Relaxed crystal structures

Sr2CuInO3S (P4/nmm), relaxed in r2SCAN:
{"group": "P4/nmm", "origin": 2, "cell": {"a": 4.09, "c": 15.52}, "sites": [["Sr", "2c", 0.25, 0.25, 0.1766], ["Sr", "2c", 0.25, 0.25, 0.4132], ["Cu", "2a", 0.75, 0.25, 0], ["In", "2c", 0.25, 0.25, 0.6998], ["O", "2c", 0.25, 0.25, 0.5651], ["O", "4f", 0.75, 0.25, 0.276], ["S", "2c", 0.25, 0.25, 0.9159]]}

CuGaAlSbTe2 (Imm2), relaxed in r2SCAN:
{"group": "Imm2", "cell": {"a": 4.291, "b": 4.293, "c": 18.226}, "sites": [["Cu", "2a", 0, 0, 0], ["Ga", "2a", 0, 0, 0.6645], ["Al", "2a", 0, 0, 0.334], ["Sb", "2b", 0, 0.5, 0.7487], ["Te", "2b", 0, 0.5, 0.0767], ["Te", "2b", 0, 0.5, 0.4209]]}

CuInSi2As4 (I-4), relaxed in r2SCAN:
{"group": "I-4", "cell": {"a": 5.687, "c": 11.005}, "sites": [["Cu", "2a", 0, 0, 0], ["In", "2c", 0, 0.5, 0.25], ["Si", "2b", 0, 0, 0.5], ["Si", "2d", 0, 0.5, 0.75], ["As", "8g", 0.27, 0.2304, 0.1151]]}

CuInGeSiAs4 (I-4), relaxed in r2SCAN:
{"group": "I-4", "cell": {"a": 5.718, "c": 11.167}, "sites": [["Cu", "2a", 0, 0, 0], ["In", "2c", 0, 0.5, 0.25], ["Ge", "2b", 0, 0, 0.5], ["Si", "2d", 0, 0.5, 0.75], ["As", "8g", 0.2636, 0.2238, 0.1178]]}

CuInSi2As4 (I-42m), relaxed in r2SCAN:
{"group": "I-42m", "cell": {"a": 5.556, "c": 11.573}, "sites": [["Cu", "2a", 0, 0, 0], ["In", "2b", 0, 0, 0.5], ["Si", "4d", 0, 0.5, 0.25], ["As", "8i", 0.2298, 0.2298, 0.13]]}

CuInSi2SbAs3 (P1), relaxed in r2SCAN:
{"group": "P1", "cell": {"a": 5.784, "b": 5.82, "c": 6.991, "alpha": 115.26, "beta": 114.36, "gamma": 89.98}, "sites": [["Cu", "1a", 0.987, 0.987, 0.993], ["In", "1a", 0.2576, 0.7737, 0.5169], ["Si", "1a", 0.5197, 0.5167, 0.0002], ["Si", "1a", 0.78, 0.2521, 0.517], ["Sb", "1a", 0.3899, 0.3471, 0.2342], ["As", "1a", 0.1312, 0.6232, 0.7774], ["As", "1a", 0.6685, 0.1644, 0.7771], ["As", "1a", 0.8638, 0.8932, 0.2403]]}
